Relaxed crystal structures

Ti2TaGe2C2 (P-3m1), relaxed in r2SCAN:
{"group": "P-3m1", "cell": {"a": 3.116, "c": 11.264}, "sites": [["Ta", "1a", 0, 0, 0], ["C", "2d", "1/3", "2/3", 0.1175], ["Ti", "2d", "2/3", "1/3", 0.2168], ["Ge", "2c", 0, 0, 0.3927]]}

Ti4Ta2C4Sb3 (P-6m2), relaxed in r2SCAN:
{"group": "P-6m2", "cell": {"a": 3.198, "c": 22.841}, "sites": [["Sb", "1a", 0, 0, 0], ["Ti", "2h", "1/3", "2/3", 0.0965], ["C", "2i", "2/3", "1/3", 0.1423], ["Ta", "2g", 0, 0, 0.1988], ["C", "2h", "1/3", "2/3", 0.2564], ["Ti", "2i", "2/3", "1/3", 0.3021], ["Sb", "2g", 0, 0, 0.4039]]}

Ti4Ta2InC4Sb2 (P3m1), no spin, relaxed in r2SCAN:
{"group": "P3m1", "cell": {"a": 3.212, "c": 21.13}, "sites": [["Sb", "1a", 0, 0, 0], ["Ti", "1b", "1/3", "2/3", 0.1039], ["C", "1c", "2/3", "1/3", 0.1528], ["Ta", "1a", 0, 0, 0.214], ["C", "1b", "1/3", "2/3", 0.2758], ["Ti", "1c", "2/3", "1/3", 0.3249], ["Sb", "1a", 0, 0, 0.4293], ["In", "1a", 0, 0, 0.5676], ["Ti", "1c", "2/3", "1/3", 0.676], ["C", "1b", "1/3", "2/3", 0.7242], ["Ta", "1a", 0, 0, 0.7866], ["C", "1c", "2/3", "1/3", 0.8474], ["Ti", "1b", "1/3", "2/3", 0.8967]]}

Ti4Ta2C4As3 (P-6m2), relaxed in r2SCAN:
{"group": "P-6m2", "cell": {"a": 3.148, "c": 21.529}, "sites": [["As", "1a", 0, 0, 0], ["Ti", "2h", "1/3", "2/3", 0.0863], ["C", "2i", "2/3", "1/3", 0.1376], ["Ta", "2g", 0, 0, 0.1977], ["C", "2h", "1/3", "2/3", 0.2592], ["Ti", "2i", "2/3", "1/3", 0.31], ["As", "2g", 0, 0, 0.4053]]}
